Relaxed point defects in GaSnO3 (P-31m)

Each is one defect in a periodic cell, named by the atoms that it adds and removes. Nearby atoms may have rearranged, and its site needn't be the most stable one. Unless it was free, the lattice is the bulk crystal's, which may come from another functional.

Ga in place of one O atom (Ga17O47Sn16, charge +4, atomic moments summing to 0.7 μB), loosely relaxed in r2SCAN:
80
Lattice="-5.1096 -8.8501 0 -10.2192 0 0 0 0 -12.9984" pbc="T T T"
Ga -5.011 -5.908 -12.971
O -6.016 -7.24 -11.95
O -8.49 -5.993 -11.953
O -10.87 -4.403 -11.953
O -8.453 -2.779 -11.96
O -3.392 -2.8 -11.956
O -11.116 -1.599 -12.008
O -5.976 -1.563 -11.964
O -11.085 -7.292 -11.912
O -13.557 -6.064 -11.896
O -5.756 -4.421 -11.941
O -8.167 -8.843 -11.742
Sn -12.7 -4.391 -11.21
Sn -7.587 -4.398 -11.171
Sn -5.02 -0.021 -11.182
Sn -1.12 -0.015 -10.887
Ga -12.843 -7.444 -8.964
Sn -7.73 -4.464 -8.412
Sn -2.658 -4.283 -8.433
Sn -5.003 -0.105 -8.391
Sn -0.246 -0.156 -8.261
O -12.072 -8.768 -7.766
O -14.402 -7.41 -7.817
O -12.086 -6.094 -7.795
O -6.807 -6.063 -7.651
O -9.572 -4.49 -7.659
O -9.356 -1.645 -7.672
O -9.394 -7.303 -7.607
O -4.447 -4.47 -7.628
O -6.836 -2.865 -7.627
O -1.682 -2.785 -7.638
O -4.229 -1.713 -7.622
O -2.087 -0.048 -7.638
Ga -10.252 -5.945 -6.551
Ga -5.203 -5.897 -6.558
Ga -7.745 -7.394 -6.509
Ga -10.286 -3.019 -6.549
Ga -5.209 -2.996 -6.526
Ga -7.762 -1.554 -6.541
Ga -2.648 -1.52 -6.435
Ga -12.84 -7.412 -6.242
O -5.988 -7.41 -5.623
O -11.118 -4.512 -5.592
O -0.959 -1.617 -5.46
O -6.102 -1.538 -5.528
O -8.48 -0.083 -5.465
O -11.176 -7.277 -5.416
O -8.638 -6.045 -5.43
O -3.59 -6.038 -5.435
O -5.915 -4.462 -5.448
O -8.679 -2.892 -5.444
O -3.575 -2.878 -5.408
O -3.34 -0.022 -5.383
Sn -7.737 -4.453 -4.677
Sn -2.649 -4.446 -4.672
Sn -5.16 -0.039 -4.653
Sn -0.08 -0.071 -4.614
Sn -10.199 -8.843 -1.875
Sn -7.567 -4.458 -1.943
Sn -12.667 -4.408 -1.933
Sn -15.278 -8.834 -1.817
O -11.696 -5.978 -1.202
O -6.603 -6.011 -1.189
O -6.583 -2.88 -1.237
O -11.72 -2.834 -1.222
O -6.913 -8.833 -1.133
O -4.218 -4.458 -1.06
O -9.356 -4.402 -1.1
O -9.205 -1.523 -1.052
O -4.151 -1.54 -1.085
O -12.024 -8.841 -1.017
O -14.319 -7.325 -0.987
O -9.269 -7.313 -1.046
Ga -7.505 -1.624 -0.187
Ga -2.468 -1.543 -0.176
Ga -7.581 -7.286 -0.134
Ga -12.61 -7.228 -0.146
Ga -10.107 -5.853 -0.011
Ga -5.006 -2.984 -0.032
Ga -10.11 -2.935 -0.024

Sn in place of one Ga atom (Ga15O48Sn17, charge +1), loosely relaxed in r2SCAN:
80
Lattice="-5.1096 -8.8501 0 -10.2192 0 0 0 0 -12.9984" pbc="T T T"
O -13.517 -8.848 -11.926
O -11.119 -7.27 -11.903
O -6.059 -7.325 -11.876
O -13.624 -6.014 -11.875
O -8.567 -6.003 -11.928
O -10.924 -4.427 -11.903
O -5.867 -4.371 -11.876
O -3.468 -2.859 -11.927
O -8.591 -2.825 -11.905
O -11.144 -1.605 -11.903
O -6.031 -1.572 -11.904
O -3.29 -0.016 -11.904
Sn -12.728 -4.388 -11.109
Sn -7.722 -4.407 -11.11
Sn -10.211 -0.063 -11.103
Sn -5.11 -0.003 -11.12
Sn -5.109 -0.001 -8.358
Sn 0 -0.001 -8.35
Sn -7.664 -4.427 -8.345
Sn -2.556 -4.426 -8.347
O -6.94 -8.849 -7.602
O -9.305 -7.266 -7.601
O -4.195 -7.264 -7.602
O -11.86 -6.013 -7.602
O -6.747 -6.014 -7.601
O -9.497 -4.426 -7.603
O -4.388 -4.426 -7.601
O -6.749 -2.841 -7.602
O -1.64 -2.839 -7.604
O -9.303 -1.587 -7.604
O -4.194 -1.587 -7.601
O -6.94 -0.001 -7.601
Ga -12.774 -7.377 -6.507
Ga -7.666 -7.377 -6.507
Ga -10.219 -5.902 -6.509
Ga -5.11 -5.901 -6.505
Ga -10.22 -2.951 -6.511
Ga -5.11 -2.949 -6.507
Ga -7.664 -1.474 -6.509
Ga -2.556 -1.475 -6.509
O -11.136 -7.263 -5.415
O -6.026 -7.264 -5.411
O -8.58 -6.012 -5.413
O -3.472 -6.013 -5.411
O -10.94 -4.426 -5.415
O -5.832 -4.426 -5.411
O -8.583 -2.835 -5.415
O -3.472 -2.839 -5.413
O -6.027 -1.587 -5.415
O -0.918 -1.589 -5.415
O -8.39 0 -5.414
O -3.279 -0.001 -5.414
Sn -12.772 -4.425 -4.675
Sn -7.667 -4.423 -4.677
Sn -5.11 0 -4.667
Sn -0.002 -0.003 -4.672
Sn -12.714 -4.405 -1.895
Sn -7.716 -4.387 -1.895
Sn -10.229 -0.068 -1.898
Sn -5.11 -0.003 -1.882
O -6.924 -8.849 -1.086
O -14.383 -7.328 -1.14
O -9.324 -7.27 -1.107
O -11.871 -6.003 -1.084
O -6.816 -6.012 -1.141
O -9.522 -4.426 -1.109
O -4.351 -4.371 -1.14
O -6.754 -2.859 -1.085
O -11.846 -2.82 -1.108
O -9.292 -1.612 -1.108
O -4.187 -1.571 -1.108
O -6.929 -0.017 -1.107
Ga -12.719 -7.412 -0.008
Ga -7.721 -7.411 -0.01
Ga -10.22 -5.903 -0.005
Sn -5.111 -5.904 -0.014
Ga -10.22 -2.952 -0.004
Ga -5.11 -2.888 -0.009
Ga -7.664 -1.477 -0.005
Ga -2.556 -1.477 -0.006

Sn in place of one O atom (Ga16O47Sn17, charge +2), loosely relaxed in r2SCAN:
80
Lattice="-5.1096 -8.8501 0 -10.2192 0 0 0 0 -12.9984" pbc="T T T"
Ga -5.09 -5.9 -12.995
Ga -10.2 -2.92 -12.966
Ga -2.487 -1.457 -12.967
O -11.168 -7.261 -11.954
O -13.623 -6.032 -11.957
O -6.026 -1.54 -11.956
O -8.364 -8.839 -11.928
O -6.002 -7.241 -11.916
O -8.58 -6.036 -11.911
O -10.917 -4.424 -11.923
O -5.792 -4.399 -11.917
O -8.492 -2.833 -11.947
O -3.427 -2.839 -11.913
O -11.072 -1.537 -11.91
Sn -14.979 -8.791 -11.43
Sn -10.182 -8.81 -11.209
Sn -7.627 -4.468 -11.196
Sn -12.743 -4.432 -11.152
Sn -7.769 -1.439 -9.194
Sn -5.374 -8.657 -8.516
Sn -10.076 -8.776 -8.382
Sn -7.72 -4.612 -8.384
Sn -2.592 -4.412 -8.371
O -6.914 -2.832 -7.704
O -9.277 -1.452 -7.661
O -6.918 -0.094 -7.707
O -9.29 -7.173 -7.608
O -6.745 -6.098 -7.588
O -11.916 -6.025 -7.621
O -9.527 -4.409 -7.616
O -4.434 -4.407 -7.621
O -1.666 -2.828 -7.608
O -4.239 -1.579 -7.6
O -7.071 -8.829 -7.514
O -4.264 -7.294 -7.517
Ga -12.844 -7.344 -6.511
Ga -10.284 -5.885 -6.513
Ga -5.128 -5.886 -6.481
Ga -10.258 -2.947 -6.54
Ga -5.128 -2.94 -6.531
Ga -2.589 -1.483 -6.479
Ga -7.71 -7.373 -6.399
Ga -7.724 -1.467 -6.254
O -11.171 -7.331 -5.51
O -5.938 -4.382 -5.51
O -0.904 -1.564 -5.457
O -13.506 -8.806 -5.352
O -8.652 -5.996 -5.4
O -3.502 -5.978 -5.391
O -10.984 -4.419 -5.438
O -8.653 -2.856 -5.39
O -3.512 -2.834 -5.418
O -6.046 -1.601 -5.409
O -3.335 -0.011 -5.362
O -6.078 -7.206 -5.325
Sn -5.162 -8.817 -4.67
Sn -10.263 -8.846 -4.621
Sn -7.712 -4.445 -4.635
Sn -2.578 -4.398 -4.648
Sn -7.634 -4.462 -1.882
Sn -2.519 -4.338 -1.89
Sn -10.221 -0.011 -1.883
Sn -5.062 0.001 -1.828
O -11.782 -5.949 -1.207
O -6.651 -2.871 -1.199
O -12.042 -8.842 -1.059
O -6.921 -8.841 -1.116
O -14.387 -7.317 -1.066
O -9.277 -7.253 -1.104
O -6.709 -6.012 -1.113
O -9.436 -4.383 -1.081
O -4.327 -4.441 -1.094
O -11.799 -2.794 -1.113
O -4.148 -1.583 -1.094
O -9.253 -1.539 -1.058
Ga -12.691 -7.247 -0.175
Ga -7.563 -1.586 -0.163
Ga -7.612 -7.379 0
Ga -10.175 -5.866 -0.035
Ga -5.035 -2.958 -0.019

Sn in place of one O atom (Ga16O47Sn17, charge +4), loosely relaxed in r2SCAN:
80
Lattice="-5.1096 -8.8501 0 -10.2192 0 0 0 0 -12.9984" pbc="T T T"
Ga -4.982 -5.886 -12.966
Ga -10.087 -2.899 -12.99
O -5.948 -7.263 -11.972
O -11.076 -1.539 -12.003
O -5.95 -1.543 -11.951
O -11.032 -7.27 -11.924
O -13.511 -6.02 -11.919
O -8.447 -5.972 -11.944
O -10.836 -4.379 -11.93
O -5.721 -4.4 -11.925
O -3.366 -2.759 -11.942
O -8.422 -2.744 -11.944
O -8.129 -8.813 -11.749
Sn -7.557 -4.37 -11.173
Sn -12.672 -4.342 -11.201
Sn -4.965 -0.007 -11.185
Sn -6.183 -8.839 -10.802
Sn -12.866 -7.579 -9.316
Sn -7.757 -4.489 -8.411
Sn -2.682 -4.317 -8.413
Sn -4.968 -0.135 -8.382
Sn -0.354 -0.064 -7.987
O -14.392 -7.382 -7.844
O -12.094 -6.122 -7.83
O -12.04 -8.826 -7.733
O -6.841 -6.102 -7.668
O -9.595 -4.49 -7.656
O -9.408 -1.603 -7.659
O -2.284 -0.098 -7.72
O -9.442 -7.284 -7.62
O -4.484 -4.482 -7.629
O -6.88 -2.911 -7.584
O -1.735 -2.814 -7.603
O -4.297 -1.762 -7.568
Ga -10.29 -5.944 -6.551
Ga -5.217 -5.924 -6.595
Ga -10.314 -3.021 -6.561
Ga -7.822 -7.418 -6.533
Ga -5.255 -3.038 -6.476
Ga -7.776 -1.555 -6.546
Ga -2.717 -1.56 -6.406
Ga -12.845 -7.42 -6.342
O -5.927 -7.64 -5.896
O -11.136 -4.519 -5.582
O -3.618 -6.076 -5.457
O -6.145 -1.599 -5.456
O -0.984 -1.597 -5.498
O -8.47 -0.08 -5.481
O -11.21 -7.284 -5.425
O -8.648 -6.059 -5.431
O -5.952 -4.545 -5.439
O -8.722 -2.884 -5.433
O -3.615 -2.918 -5.365
O -3.391 -0.031 -5.381
Sn -2.674 -4.501 -4.667
Sn -7.781 -4.448 -4.673
Sn -10.261 -0.115 -4.591
Sn -5.222 -0.051 -4.643
Sn -10.16 -8.809 -1.881
Sn -12.641 -4.376 -1.923
Sn -7.545 -4.442 -1.929
Sn -15.256 -8.805 -1.775
O -6.906 -8.808 -1.172
O -6.572 -5.991 -1.178
O -11.65 -5.941 -1.202
O -6.556 -2.865 -1.227
O -11.697 -2.807 -1.194
O -9.224 -7.281 -1.051
O -9.326 -4.367 -1.074
O -4.194 -4.424 -1.051
O -9.174 -1.503 -1.054
O -4.126 -1.502 -1.064
O -11.988 -8.817 -1.012
O -14.274 -7.279 -1.021
Ga -12.567 -7.197 -0.161
Ga -7.472 -1.597 -0.182
Ga -2.435 -1.494 -0.151
Ga -7.538 -7.279 -0.112
Ga -10.065 -5.829 -0.004
Ga -4.977 -2.956 -0.026

Sn in place of one O atom (Ga16O47Sn17, charge +6), loosely relaxed in r2SCAN:
80
Lattice="-5.1096 -8.8501 0 -10.2192 0 0 0 0 -12.9984" pbc="T T T"
Ga -10.121 -5.831 -12.982
Ga -10.128 -2.919 -12.962
Ga -5.023 -5.887 -12.879
O -6.014 -1.565 -11.951
O -11.101 -7.277 -11.874
O -8.512 -5.971 -11.914
O -10.884 -4.376 -11.915
O -5.763 -4.399 -11.894
O -8.478 -2.734 -11.94
O -3.431 -2.74 -11.912
O -0.924 -1.532 -11.928
O -8.257 -8.814 -11.755
O -6.032 -7.268 -11.842
O -13.557 -6.041 -11.825
Sn -7.611 -4.358 -11.184
Sn -2.501 -4.325 -11.198
Sn -5.071 -0.038 -11.159
Sn -1.332 -0.006 -10.776
Sn -12.938 -7.588 -9.387
O -1.558 -0.034 -8.837
Sn -7.713 -4.453 -8.439
Sn -2.608 -4.308 -8.433
Sn -5.008 -0.147 -8.382
O -14.379 -7.336 -7.86
O -12.034 -6.134 -7.868
O -9.255 -1.75 -7.802
O -12.054 -8.826 -7.743
O -9.554 -4.555 -7.683
O -9.33 -7.355 -7.605
O -6.836 -6.045 -7.615
O -4.379 -4.437 -7.575
O -6.761 -2.915 -7.61
O -1.699 -2.793 -7.57
O -4.17 -1.698 -7.547
Sn -0.113 -0.147 -7.482
Ga -10.288 -5.962 -6.581
Ga -5.174 -5.88 -6.634
Ga -10.225 -3.085 -6.647
Ga -7.704 -1.593 -6.595
Ga -5.199 -3.033 -6.454
Ga -12.806 -7.401 -6.422
Ga -7.817 -7.253 -6.448
Ga -2.703 -1.688 -6.315
O -5.961 -7.634 -5.935
O -0.858 -1.35 -5.791
O -8.662 -0.068 -5.719
O -11.139 -4.505 -5.617
O -11.188 -7.308 -5.465
O -8.692 -2.876 -5.458
O -6.095 -1.549 -5.488
O -3.275 -0.028 -5.499
O -3.611 -6.131 -5.445
O -5.922 -4.537 -5.425
O -8.691 -6.022 -5.35
O -3.587 -2.937 -5.255
Sn -5.123 -0.027 -4.663
Sn -2.645 -4.582 -4.632
Sn -7.747 -4.413 -4.638
Sn -0.029 -0.013 -4.478
Sn -10.201 -8.811 -1.871
Sn -7.581 -4.474 -1.892
Sn -12.675 -4.385 -1.893
Sn -5.099 -8.806 -1.61
O -11.706 -5.95 -1.159
O -6.601 -2.886 -1.217
O -11.733 -2.804 -1.16
O -6.981 -8.808 -1.12
O -6.596 -6.015 -1.113
O -9.369 -4.38 -1.058
O -9.225 -1.532 -1.051
O -4.18 -1.525 -1.081
O -12.037 -8.818 -1.018
O -9.285 -7.279 -1.036
O -4.206 -4.449 -0.986
O -14.328 -7.286 -0.92
Ga -7.514 -1.609 -0.188
Ga -7.619 -7.259 -0.079
Ga -12.603 -7.206 -0.112
Ga -2.513 -1.525 -0.146
Ga -5.031 -2.968 -0.023

Sn in place of one O atom (Ga16O47Sn17, charge +3, atomic moments summing to 0.7 μB), loosely relaxed in r2SCAN:
80
Lattice="-5.1096 -8.8501 0 -10.2192 0 0 0 0 -12.9984" pbc="T T T"
Ga -5.075 -5.913 -12.98
Ga -2.509 -1.48 -12.982
Ga -10.183 -2.937 -12.943
O -11.16 -7.28 -11.972
O -6.018 -1.555 -11.955
O -6.058 -7.208 -11.873
O -13.62 -6.082 -11.929
O -8.58 -6.042 -11.929
O -10.919 -4.437 -11.927
O -5.793 -4.417 -11.927
O -3.427 -2.862 -11.923
O -8.481 -2.829 -11.921
O -3.244 -0.001 -11.932
O -11.115 -1.586 -11.848
Sn -15.271 -8.796 -11.233
Sn -10.171 -8.819 -11.202
Sn -12.745 -4.456 -11.153
Sn -7.623 -4.488 -11.188
Sn -7.738 -1.41 -9.213
Sn -10.063 -8.761 -8.386
Sn -5.344 -8.664 -8.4
Sn -7.725 -4.612 -8.387
Sn -2.593 -4.402 -8.373
O -6.931 -2.809 -7.753
O -9.289 -1.424 -7.717
O -6.906 -0.081 -7.715
O -7.101 -8.822 -7.56
O -4.238 -7.255 -7.553
O -9.284 -7.152 -7.615
O -6.736 -6.099 -7.599
O -11.911 -6.008 -7.616
O -9.527 -4.396 -7.618
O -4.435 -4.391 -7.626
O -1.665 -2.815 -7.614
O -4.236 -1.569 -7.605
Ga -12.828 -7.325 -6.51
Ga -10.281 -5.871 -6.514
Ga -5.13 -5.861 -6.485
Ga -10.267 -2.949 -6.54
Ga -5.121 -2.926 -6.537
Ga -2.594 -1.478 -6.484
Ga -7.713 -7.356 -6.403
Ga -7.706 -1.449 -6.281
O -11.163 -7.322 -5.511
O -5.958 -4.364 -5.539
O -0.89 -1.529 -5.494
O -13.515 -8.795 -5.388
O -6.06 -7.217 -5.359
O -8.648 -5.983 -5.405
O -3.507 -5.971 -5.397
O -10.981 -4.407 -5.433
O -8.653 -2.827 -5.42
O -3.51 -2.824 -5.419
O -6.041 -1.592 -5.42
O -3.326 0 -5.377
Sn -5.149 -8.811 -4.652
Sn -7.724 -4.418 -4.652
Sn -2.579 -4.391 -4.654
Sn -10.256 -8.84 -4.628
Sn -7.621 -4.494 -1.898
Sn -2.501 -4.321 -1.896
Sn -10.217 -0.03 -1.875
Sn -5.067 -0.016 -1.853
O -11.77 -5.941 -1.224
O -6.639 -2.902 -1.213
O -9.282 -7.264 -1.123
O -6.687 -6.04 -1.12
O -4.298 -4.471 -1.083
O -9.412 -4.381 -1.074
O -11.772 -2.786 -1.104
O -4.151 -1.598 -1.104
O -6.932 -0.007 -1.061
O -1.793 -0.007 -1.083
O -14.398 -7.385 -0.965
O -9.261 -1.499 -0.948
Ga -12.664 -7.236 -0.2
Ga -7.531 -1.623 -0.176
Ga -7.639 -7.382 -0.032
Ga -10.17 -5.868 -0.046
Ga -5.027 -2.985 -0.029

Sn in place of one O atom (Ga16O47Sn17, charge +5, atomic moments summing to 0.8 μB), loosely relaxed in r2SCAN:
80
Lattice="-5.1096 -8.8501 0 -10.2192 0 0 0 0 -12.9984" pbc="T T T"
Ga -10.143 -5.83 -12.971
Ga -5.028 -5.882 -12.9
O -0.716 -1.225 -12.317
O -8.476 -2.744 -11.989
O -5.989 -1.576 -11.969
O -11.116 -7.259 -11.859
O -6.048 -7.277 -11.932
O -8.526 -5.964 -11.911
O -5.74 -4.392 -11.883
O -10.886 -4.324 -11.939
O -3.35 -2.725 -11.945
O -8.225 -8.847 -11.77
O -13.567 -6.032 -11.836
Sn -7.604 -4.352 -11.19
Sn -12.717 -4.341 -11.187
Sn -5.058 -0.029 -11.18
Sn -6.363 -8.847 -10.747
Sn -13.018 -7.649 -9.339
Sn -7.703 -4.453 -8.426
Sn -2.623 -4.346 -8.421
Sn -5.041 -0.134 -8.411
O -12.061 -6.164 -7.884
O -1.985 -0.041 -7.887
O -14.412 -7.343 -7.808
O -9.281 -1.71 -7.762
O -12.077 -8.833 -7.741
O -9.389 -7.321 -7.68
O -9.551 -4.538 -7.692
O -6.788 -6.03 -7.634
O -4.403 -4.458 -7.59
O -6.775 -2.905 -7.608
O -1.67 -2.843 -7.607
O -4.229 -1.726 -7.64
Sn -0.107 -0.126 -7.246
Ga -7.755 -7.391 -6.637
Ga -10.245 -5.975 -6.585
Ga -5.173 -5.88 -6.557
Ga -10.226 -3.076 -6.618
Ga -7.716 -1.595 -6.564
Ga -5.178 -3.01 -6.482
Ga -2.656 -1.555 -6.53
Ga -12.811 -7.395 -6.373
O -5.921 -7.558 -5.748
O -0.843 -1.405 -5.666
O -8.671 -0.06 -5.66
O -11.084 -4.52 -5.6
O -11.172 -7.308 -5.466
O -8.622 -6.096 -5.461
O -8.661 -2.917 -5.457
O -6.09 -1.543 -5.497
O -3.309 -0.029 -5.523
O -3.553 -6.06 -5.442
O -5.881 -4.495 -5.402
O -3.528 -2.854 -5.384
Sn -7.74 -4.494 -4.701
Sn -2.624 -4.468 -4.685
Sn -5.103 -0.03 -4.687
Sn -0.055 -0.035 -4.299
Sn -10.215 -8.814 -1.903
Sn -7.58 -4.48 -1.946
Sn -12.679 -4.38 -1.935
O -7.11 -8.765 -1.266
Sn -0.059 -0.085 -1.253
O -11.731 -5.937 -1.153
O -6.571 -2.925 -1.235
O -11.738 -2.789 -1.206
O -9.125 -1.652 -1.239
O -6.615 -5.993 -1.11
O -9.375 -4.432 -1.104
O -4.207 -1.546 -1.118
O -12.023 -8.821 -0.995
O -9.336 -7.296 -1.002
O -4.194 -4.457 -0.998
O -14.34 -7.341 -0.882
Ga -7.481 -1.639 -0.231
Ga -2.541 -1.488 -0.215
Ga -12.612 -7.208 -0.105
Ga -7.65 -7.25 -0.098
Ga -10.098 -2.952 -0.071
Ga -5.007 -2.98 -0.024

Sn in place of one O atom (Ga16O47Sn17, charge +7, atomic moments summing to 0.8 μB), loosely relaxed in r2SCAN:
80
Lattice="-5.1096 -8.8501 0 -10.2192 0 0 0 0 -12.9984" pbc="T T T"
Ga -12.599 -7.297 -12.942
Ga -5.061 -5.927 -12.726
O -8.586 -5.909 -11.953
O -10.902 -4.355 -11.985
O -8.513 -2.747 -12.006
O -6.045 -1.674 -11.974
O -0.972 -1.545 -11.953
O -3.483 -2.621 -11.889
O -8.297 -8.778 -11.755
O -5.797 -4.406 -11.848
O -6.123 -7.228 -11.731
O -13.549 -6.065 -11.487
O -11.548 -7.674 -11.336
Sn -7.657 -4.329 -11.162
Sn -2.493 -4.191 -11.223
Sn -5.042 -0.294 -11.049
Sn -1.371 -0.039 -10.769
Sn -12.976 -7.407 -9.669
O -1.608 -0.11 -8.844
Sn -2.621 -4.189 -8.488
Sn -7.723 -4.436 -8.435
Sn -4.968 -0.115 -8.341
O -12.132 -6.1 -8.229
O -12.065 -8.74 -7.985
O -14.408 -7.336 -8.019
O -9.249 -1.799 -7.802
O -4.398 -4.388 -7.658
O -9.28 -7.33 -7.569
O -6.836 -6.026 -7.63
O -9.539 -4.565 -7.618
O -6.749 -2.902 -7.617
Sn -10.304 -0.163 -7.561
O -1.688 -2.799 -7.489
O -4.128 -1.668 -7.492
Ga -12.769 -7.386 -6.68
Ga -5.145 -5.865 -6.735
Ga -10.216 -3.083 -6.602
Ga -7.708 -1.604 -6.607
Ga -5.17 -3.015 -6.478
Ga -7.745 -7.27 -6.434
Ga -10.15 -5.945 -6.446
Ga -2.667 -1.668 -6.246
O -5.894 -7.627 -5.984
O -0.805 -1.323 -5.769
O -8.594 -0.035 -5.823
O -11.194 -7.317 -5.598
O -3.542 -6.131 -5.626
O -11.098 -4.526 -5.56
O -5.856 -4.54 -5.456
O -6.082 -1.513 -5.536
O -8.657 -2.87 -5.433
O -3.243 -0.008 -5.445
O -8.597 -6.042 -5.287
O -3.565 -2.947 -5.228
Sn -10.24 -8.842 -4.692
Sn -12.868 -4.627 -4.674
Sn -7.659 -4.39 -4.641
Sn -15.25 -8.813 -4.519
Sn -10.224 -8.827 -1.874
Sn -12.684 -4.465 -1.876
Sn -7.529 -4.502 -1.918
Sn -5.094 -8.732 -1.634
O -9.379 -4.32 -1.207
O -6.576 -2.907 -1.245
O -11.774 -2.833 -1.194
O -6.977 -8.771 -1.108
O -6.592 -6.034 -1.066
O -4.193 -1.557 -1.134
O -9.24 -1.488 -1.091
O -12.013 -8.82 -0.956
O -11.75 -6.012 -0.994
O -9.377 -7.321 -0.915
O -4.085 -4.53 -0.751
O -14.334 -7.333 -0.674
Ga -7.527 -1.633 -0.227
Ga -2.53 -1.509 -0.217
Ga -10.074 -5.694 -0.127
Ga -7.664 -7.259 -0.024
Ga -5.043 -3.003 -0.017
Ga -10.152 -2.86 -0.031

O in place of one Ga atom (Ga15O49Sn16, charge +1, atomic moments summing to 1.7 μB), loosely relaxed in r2SCAN:
80
Lattice="-5.1096 -8.8501 0 -10.2192 0 0 0 0 -12.9984" pbc="T T T"
Ga -12.87 -7.308 -12.995
Ga -10.255 -5.893 -12.979
O -5.702 -5.556 -12.979
Ga -2.56 -1.466 -12.996
Ga -7.715 -7.433 -12.786
O -6.002 -4.437 -12.133
O -3.517 -2.912 -12.016
O -13.57 -8.834 -11.95
O -11.165 -7.295 -11.927
O -10.923 -4.401 -11.873
O -8.599 -2.819 -11.92
O -6.05 -1.66 -11.933
O -0.947 -1.594 -11.879
O -3.372 -0.079 -11.854
O -13.676 -6.055 -11.772
O -8.678 -6.033 -11.813
O -6.266 -7.304 -11.546
Sn -2.557 -4.421 -11.168
Sn -7.85 -4.422 -11.078
Sn -5.213 -0.045 -11.132
Sn -0.032 -0.009 -11.101
Sn -12.748 -4.44 -8.346
Sn -7.596 -4.44 -8.297
Sn -10.167 -0.046 -8.339
Sn -5.091 -0.029 -8.342
O -14.381 -7.304 -7.573
O -9.266 -7.299 -7.6
O -11.828 -6.032 -7.619
O -6.707 -6.043 -7.582
O -9.442 -4.452 -7.599
O -4.363 -4.448 -7.603
O -11.812 -2.862 -7.6
O -6.696 -2.845 -7.58
O -9.252 -1.623 -7.563
O -4.153 -1.605 -7.595
O -6.912 -0.026 -7.569
O -1.775 -0.033 -7.567
Ga -12.741 -7.398 -6.494
Ga -7.63 -7.421 -6.499
Ga -10.188 -5.932 -6.523
Ga -5.06 -5.934 -6.495
Ga -10.176 -2.979 -6.492
Ga -5.056 -2.961 -6.487
Ga -7.624 -1.489 -6.464
Ga -2.516 -1.501 -6.494
O -11.102 -7.278 -5.416
O -5.996 -7.281 -5.391
O -8.551 -6.058 -5.403
O -13.642 -6.024 -5.42
O -10.896 -4.458 -5.428
O -5.786 -4.452 -5.406
O -8.533 -2.875 -5.385
O -3.416 -2.88 -5.426
O -11.094 -1.619 -5.393
O -5.979 -1.605 -5.382
O -8.361 -0.021 -5.375
O -3.243 -0.033 -5.39
Sn -7.618 -4.481 -4.692
Sn -12.715 -4.455 -4.646
Sn -10.199 -0.022 -4.635
Sn -5.075 -0.003 -4.641
Sn -10.223 -8.724 -1.86
Sn -2.572 -4.385 -1.885
Sn -7.737 -4.267 -1.908
Sn -5.107 -8.826 -1.826
O -4.476 -4.184 -1.437
O -14.351 -7.232 -1.227
O -6.776 -2.732 -1.172
O -12.036 -8.792 -1.073
O -9.238 -7.191 -1.062
O -9.5 -4.405 -1.066
O -1.644 -2.803 -1.113
O -9.311 -1.594 -1.114
O -4.167 -1.452 -1.133
O -6.89 -8.762 -0.968
O -11.894 -5.94 -1.044
O -6.81 -5.857 -0.843
Ga -5.082 -2.866 -0.198
Ga -10.253 -2.921 -0.001
Ga -7.684 -1.431 -0.014

O in place of one Ga atom (Ga15O49Sn16, charge -1), loosely relaxed in r2SCAN:
80
Lattice="-5.1096 -8.8501 0 -10.2192 0 0 0 0 -12.9984" pbc="T T T"
Ga -2.523 -1.442 -12.968
Ga -5.143 -2.912 -12.694
O -13.604 -5.891 -12.174
O -13.566 -8.758 -12.09
O -11.204 -7.182 -11.956
O -8.532 -5.939 -11.951
O -8.393 -8.797 -11.932
O -10.941 -4.418 -11.918
O -8.59 -2.792 -11.858
O -11.11 -1.599 -11.896
O -6.05 -1.421 -11.856
O -3.416 -2.73 -11.777
O -6.078 -7.248 -11.749
O -5.73 -4.069 -11.332
Sn -5.119 -8.814 -11.183
Sn -10.201 -8.699 -11.163
Sn -7.627 -4.381 -11.118
Sn -2.514 -4.334 -11.118
Sn -7.757 -4.457 -8.373
Sn -5.162 -0.004 -8.376
Sn -0.03 -0.03 -8.389
Sn -2.62 -4.497 -8.321
O -9.36 -7.286 -7.573
O -4.244 -7.285 -7.606
O -11.907 -6.067 -7.579
O -6.822 -6.019 -7.574
O -9.574 -4.464 -7.559
O -4.443 -4.456 -7.583
O -6.829 -2.888 -7.565
O -1.714 -2.891 -7.611
O -9.365 -1.627 -7.605
O -4.267 -1.605 -7.611
O -6.989 -0.036 -7.603
O -1.873 -0.025 -7.632
Ga -12.836 -7.428 -6.487
Ga -7.711 -7.397 -6.504
Ga -10.267 -5.935 -6.459
Ga -5.183 -5.938 -6.5
Ga -10.281 -2.981 -6.501
Ga -5.189 -2.971 -6.509
Ga -7.733 -1.51 -6.5
Ga -2.613 -1.492 -6.542
O -11.189 -7.313 -5.387
O -6.075 -7.316 -5.431
O -8.625 -6.027 -5.375
O -3.532 -6.042 -5.411
O -11.026 -4.457 -5.387
O -5.883 -4.451 -5.395
O -8.649 -2.868 -5.398
O -3.547 -2.846 -5.414
O -6.084 -1.603 -5.397
O -0.992 -1.626 -5.445
O -8.475 -0.04 -5.436
O -3.328 -0.03 -5.433
Sn -2.651 -4.442 -4.676
Sn -7.712 -4.431 -4.602
Sn -0.079 -0.056 -4.629
Sn -5.14 -0.038 -4.624
Sn -15.274 -8.845 -1.88
Sn -12.666 -4.441 -1.891
Sn -7.633 -4.463 -1.83
Sn -4.96 -0.07 -1.833
O -14.043 -7.37 -1.663
O -6.755 -6.086 -1.282
O -11.735 -6.025 -1.214
O -9.257 -7.297 -1.072
O -9.49 -4.406 -1.11
O -11.846 -2.852 -1.078
O -9.264 -1.622 -1.141
O -6.799 -0.113 -1.138
O -1.755 -0.012 -1.064
O -4.157 -1.7 -1.04
O -6.703 -2.965 -0.899
O -4.222 -4.414 -0.814
Ga -12.75 -7.433 -0.3
Ga -7.49 -7.281 -0.008
Ga -10.168 -5.896 -0.029
O -4.538 -5.577 -0.002
Ga -10.181 -2.935 -0.003
Ga -7.652 -1.474 -0.001
